Relaxed surfaces of SmLa3Ni4 (P3m1)

Miller indices refer to the conventional cell with roughly a = 4.1 Å, c = 14.3 Å. A slab's termination, or an adsorbate's site, needn't be the most stable one. Unless it was free, the lattice is the bulk crystal's, which may come from another functional.

A (0001) slab (3 La, 4 Ni and 1 Sm atoms), relaxed in r2SCAN with the first 2 atoms held:
8
Lattice="4.0538 0 0 -2.0269 3.5107 0 0 0 26.3815" pbc="T T F"
La 2.027 1.17 11.569
Sm 0 2.34 14.924
La 2.027 1.17 7.864
Ni 0 0 9.626
Ni 0 2.34 9.613
Ni 0 0 16.731
Ni 2.027 1.17 16.718
La 0 2.34 18.505

A (0001) slab (3 La, 4 Ni and 1 Sm atoms, net moment 0.3 μB), relaxed in r2SCAN with the first 2 atoms held:
8
Lattice="4.0538 0 0 -2.0269 3.5107 0 0 0 26.6146" pbc="T T F"
La 0 2.34 11.458
La 2.027 1.17 15.045
Sm 0 2.34 7.869
Ni 0 0 9.501
Ni 2.027 1.17 9.49
Ni 0 0 16.963
Ni 0 2.34 16.966
La 2.027 1.17 18.734
